Relaxed surfaces of PLi3Be2O4F4 (P-4)

Miller indices refer to the conventional cell with roughly a = 4.3 Å, c = 7.6 Å. A slab's termination, or an adsorbate's site, needn't be the most stable one. Unless it was free, the lattice is the bulk crystal's, which may come from another functional.

A (001) slab (4 Be, 8 F, 6 Li, 8 O and 2 P atoms), relaxed in r2SCAN with the first 12 atoms held:
28
Lattice="4.3305 0 0 0 4.3305 0 0 0 29.097" pbc="T T F"
O 0.728 1.067 11.638
O 3.603 3.264 11.638
Be 0 2.165 12.587
F 3.406 1.349 13.528
F 0.925 2.981 13.528
Li 0 0 14.548
Li 2.165 2.165 14.548
F 1.349 0.925 15.569
F 2.981 3.406 15.569
Be 2.165 0 16.51
O 3.264 0.728 17.459
O 1.067 3.603 17.459
F 1.393 1.056 8.199
F 2.938 3.274 8.199
Li 0 2.165 8.432
Be 2.165 0 8.934
O 3.293 0.757 9.933
O 1.038 3.573 9.933
Li 2.165 2.165 10.744
P 0 0 10.793
P 0 0 18.304
Li 2.165 2.165 18.353
O 0.757 1.038 19.164
O 3.573 3.293 19.164
Be 0 2.165 20.163
Li 2.165 0 20.665
F 3.274 1.393 20.898
F 1.056 2.938 20.898

A (100) slab (12 Be, 24 F, 18 Li, 24 O and 6 P atoms), relaxed in r2SCAN with the first 34 atoms held:
84
Lattice="4.3305 0 0 0 15.037 0 0 0 27.0516" pbc="T T F"
Li 2.165 0 11.361
Li 2.165 3.759 11.361
Be 0 5.72 11.361
Li 2.165 7.518 11.361
Li 2.165 11.278 11.361
Be 0 13.239 11.361
F 3.406 4.779 12.176
F 3.406 12.298 12.176
O 0.728 6.67 12.459
O 0.728 14.189 12.459
F 1.349 2.739 12.601
F 1.349 10.258 12.601
O 3.264 0.848 12.798
O 3.264 8.367 12.798
P 0 0 13.526
Be 2.165 1.798 13.526
Li 0 3.759 13.526
P 0 7.518 13.526
Be 2.165 9.317 13.526
Li 0 11.278 13.526
O 1.067 0.848 14.253
O 1.067 8.367 14.253
F 2.981 2.739 14.451
F 2.981 10.258 14.451
O 3.603 6.67 14.592
O 3.603 14.189 14.592
F 0.925 4.779 14.875
F 0.925 12.298 14.875
Li 2.165 0 15.691
Li 2.165 3.759 15.691
Be 0 5.72 15.691
Li 2.165 7.518 15.691
Li 2.165 11.278 15.691
Be 0 13.239 15.691
Li 4.211 2.372 7.605
Li 2.674 13.904 7.636
F 1.675 2.236 7.757
F 3.007 12.143 7.798
F 4.134 4.096 8.046
Li 3.654 10.472 8.066
F 1.158 10.18 8.157
O 0.85 13.95 8.244
O 0.535 6.549 8.304
O 3.479 0.722 8.394
O 3.188 8.427 8.522
Li 1.398 12.105 8.717
Be 0.473 5.117 8.791
Be 2.255 1.664 9.06
Be 1.946 9.292 9.176
P 0.165 14.905 9.204
P 4.187 7.543 9.255
O 1.192 0.776 9.901
F 2.807 2.711 10.018
O 0.947 8.358 9.986
F 2.747 10.327 9.989
F 0.914 4.884 10.324
O 3.476 6.662 10.337
O 3.633 14.184 10.274
F 1.03 12.391 10.584
F 3.3 4.873 16.467
F 3.416 12.403 16.728
O 0.855 14.181 16.714
O 0.698 6.666 16.778
F 1.524 10.23 17.033
O 3.384 0.84 17.065
F 1.583 2.808 17.062
O 3.139 8.294 17.15
P 0.143 0.024 17.796
P 4.166 7.386 17.848
Be 2.385 1.773 17.876
Be 2.075 9.183 17.992
Li 2.933 4.586 18.334
Be 3.857 12.635 18.261
O 1.143 0.909 18.529
O 0.851 8.241 18.658
O 3.796 14.068 18.747
O 3.481 6.432 18.808
F 3.173 2.662 18.895
Li 0.676 2.953 18.986
F 0.197 11.614 19.006
F 1.324 4.624 19.253
F 2.656 9.755 19.294
Li 1.657 6.386 19.415
Li 0.12 9.891 19.446

A (001) slab (4 Be, 8 F, 6 Li, 8 O and 2 P atoms), relaxed in r2SCAN with the first 11 atoms held:
28
Lattice="4.3305 0 0 0 4.3305 0 0 0 28.1472" pbc="T T F"
Li 0 0 11.638
Li 2.165 2.165 11.638
F 1.349 0.925 12.658
F 2.981 3.406 12.658
Be 2.165 0 13.599
O 3.264 0.728 14.548
O 1.067 3.603 14.548
P 0 0 15.397
Li 2.165 2.165 15.397
O 0.728 1.067 16.245
O 3.603 3.264 16.245
O 3.304 0.76 7.125
O 1.026 3.571 7.125
Li 2.165 2.165 7.578
P 0 0 7.945
O 0.739 1.066 8.816
O 3.592 3.265 8.816
Be 0 2.165 9.724
F 3.431 1.34 10.724
F 0.9 2.99 10.724
Be 0 2.165 17.139
F 3.382 1.387 18.128
F 0.949 2.944 18.128
Li 0 0 18.9
Li 2.165 2.165 19.169
F 1.257 0.818 20.15
F 3.074 3.512 20.15
Be 2.165 0 20.991

A (210) slab (12 Be, 24 F, 18 Li, 24 O and 6 P atoms), relaxed in r2SCAN with the first 33 atoms held:
84
Lattice="7.5185 0 0 0 9.6833 0 0 0 25.9991" pbc="T T F"
O 0.848 0.629 10.903
Be 1.798 1.937 11.063
Li 0 6.778 11.063
Li 3.759 6.778 11.063
O 0.848 3.245 11.222
O 6.67 8.555 11.403
F 4.779 3.65 11.715
F 2.739 8.063 11.808
P 0 0 12.031
Li 3.759 0 12.031
Be 5.72 4.842 12.031
F 2.739 1.621 12.255
F 4.779 6.034 12.347
O 6.67 1.128 12.66
O 0.848 6.439 12.84
Li 0 2.905 13
Li 3.759 2.905 13
Be 1.798 7.747 13
O 0.848 9.055 13.159
O 6.67 4.682 13.339
F 2.739 4.189 13.744
F 4.779 9.46 13.652
Be 5.72 0.968 13.968
P 0 5.81 13.968
Li 3.759 5.81 13.968
F 2.739 7.431 14.192
F 4.779 2.16 14.284
O 6.67 6.938 14.596
O 0.848 2.565 14.777
Be 1.798 3.873 14.936
Li 0 8.715 14.936
Li 3.759 8.715 14.936
O 0.848 5.181 15.096
O 0.623 7.799 6.887
Li 0.014 4.99 7.369
Li 2.36 7.993 7.403
O 6.359 6.331 7.804
F 4.837 1.797 7.915
F 2.838 6.218 8.007
P 7.319 7.492 8.103
F 2.381 9.505 8.314
Li 4.688 6.038 8.529
Be 5.364 2.888 8.699
O 6.622 8.755 8.698
F 4.563 4.141 8.831
Li 3.669 0.817 8.932
Li 0.766 0.119 9.042
O 0.951 4.496 8.973
Be 1.828 5.879 9.149
O 0.77 7.055 9.291
O 6.724 2.842 9.363
F 2.745 2.201 9.872
F 4.902 7.349 9.88
Be 5.723 8.669 10.043
P 0.044 3.909 10.083
F 4.7 0.119 10.324
Li 3.448 3.88 10.306
F 2.686 5.555 10.403
O 6.7 5.011 10.724
O 6.689 0.805 15.285
F 4.67 5.693 15.645
F 2.762 0.2 15.772
Li 3.466 1.922 15.84
P 0.067 1.879 15.923
Be 5.707 6.819 15.916
F 4.969 8.163 16.117
F 2.719 3.672 16.177
O 6.741 2.992 16.621
O 0.744 8.385 16.667
Li 7.395 4.86 16.808
Be 1.728 9.609 16.906
O 0.971 1.307 16.997
Li 3.765 5.049 17.166
O 6.65 6.534 17.189
F 4.66 1.541 17.29
Be 5.455 2.786 17.435
Li 4.894 9.298 17.646
P 7.387 7.751 17.831
F 4.902 3.949 18.09
F 3.375 6.56 18.122
F 2.712 9.029 18.126
Be 2.349 7.539 18.421
O 6.448 8.737 18.432
O 0.929 7.187 18.805

A (101) slab (6 Be, 12 F, 9 Li, 12 O and 3 P atoms), relaxed in r2SCAN with the first 14 atoms held:
42
Lattice="4.3305 0 0 0 8.6765 0 0 0 24.6575" pbc="T T F"
Li 0 1.096 10.783
Li 2.165 5.434 10.783
F 2.981 8.427 11.075
O 0.728 4.151 11.311
F 0.925 1.307 12.461
O 3.264 5.452 12.452
Li 2.165 0.015 12.659
P 0 4.354 12.659
O 3.603 3.086 13.16
F 1.349 7.189 13.225
Be 0 1.715 13.638
Be 2.165 5.912 13.556
O 1.067 4.726 13.713
F 3.406 0.492 13.875
F 2.917 3.509 7.117
Li 0.252 4.099 7.08
O 0.649 5.944 7.558
Li 2.28 4.997 7.987
Li 2.332 2.243 8.548
O 3.39 7.612 8.659
F 1.073 3.608 8.802
P 0.05 6.476 8.853
F 1.5 0.719 9.322
O 3.561 5.249 9.463
Be 2.251 8.086 9.697
Be 0.013 3.876 9.91
O 1.161 6.851 9.869
F 3.478 2.61 9.975
Li 4.286 7.514 14.441
Li 2.18 3.262 14.502
F 2.915 6.236 14.878
O 0.753 2.04 15.024
F 0.801 7.622 16.133
O 3.258 3.295 16.191
P 0.029 2.218 16.381
Li 2.185 6.461 16.664
O 3.674 0.947 16.846
Be 4.12 8.209 17.074
Be 2.148 3.652 17.233
O 1.021 2.659 17.438
F 1.944 5.017 17.634
F 3.299 7.303 17.825
